Relaxed crystal structures

Hf2InC (P63/mmc), relaxed in r2SCAN:
{"group": "P6_3/mmc", "cell": {"a": 3.315, "c": 14.784}, "sites": [["Hf", "4f", "1/3", "2/3", 0.5825], ["In", "2c", "1/3", "2/3", 0.25], ["C", "2a", 0, 0, 0]]}

Ti2TlC (P63/mmc), relaxed in r2SCAN:
{"group": "P6_3/mmc", "cell": {"a": 3.161, "c": 14.119}, "sites": [["Ti", "4f", "1/3", "2/3", 0.5777], ["Tl", "2c", "1/3", "2/3", 0.25], ["C", "2a", 0, 0, 0]]}

TaNbC2 (P63/mmc), relaxed in r2SCAN:
{"group": "P6_3/mmc", "cell": {"a": 3.131, "c": 10.496}, "sites": [["C", "4f", "1/3", "2/3", 0.6222], ["Ta", "2c", "1/3", "2/3", 0.25], ["Nb", "2a", 0, 0, 0]]}

Sc2InC (P63/mmc), relaxed in PBEsol:
{"group": "P6_3/mmc", "cell": {"a": 3.313, "c": 15.195}, "sites": [["Sc", "4f", "1/3", "2/3", 0.5801], ["In", "2c", "1/3", "2/3", 0.25], ["C", "2a", 0, 0, 0]]}

Sc2TlC (P63/mmc), relaxed in r2SCAN:
{"group": "P6_3/mmc", "cell": {"a": 3.367, "c": 15.194}, "sites": [["Sc", "4f", "1/3", "2/3", 0.5802], ["Tl", "2c", "1/3", "2/3", 0.25], ["C", "2a", 0, 0, 0]]}
